Relaxed crystal structures

Fe2F7 (I4/mmm), relaxed in r2SCAN+U:
{"group": "I4/mmm", "cell": {"a": 3.836, "c": 15.535}, "sites": [["Fe", "4e", 0, 0, 0.1228], ["F", "2a", 0, 0, 0], ["F", "4e", 0, 0, 0.2345], ["F", "8g", 0, 0.5, 0.1135]]}

FeF3 (P6322), relaxed in r2SCAN:
{"group": "P6_322", "cell": {"a": 4.858, "c": 4.584}, "sites": [["Fe", "2c", "1/3", "2/3", 0.25], ["F", "6g", 0.3598, 0, 0]]}
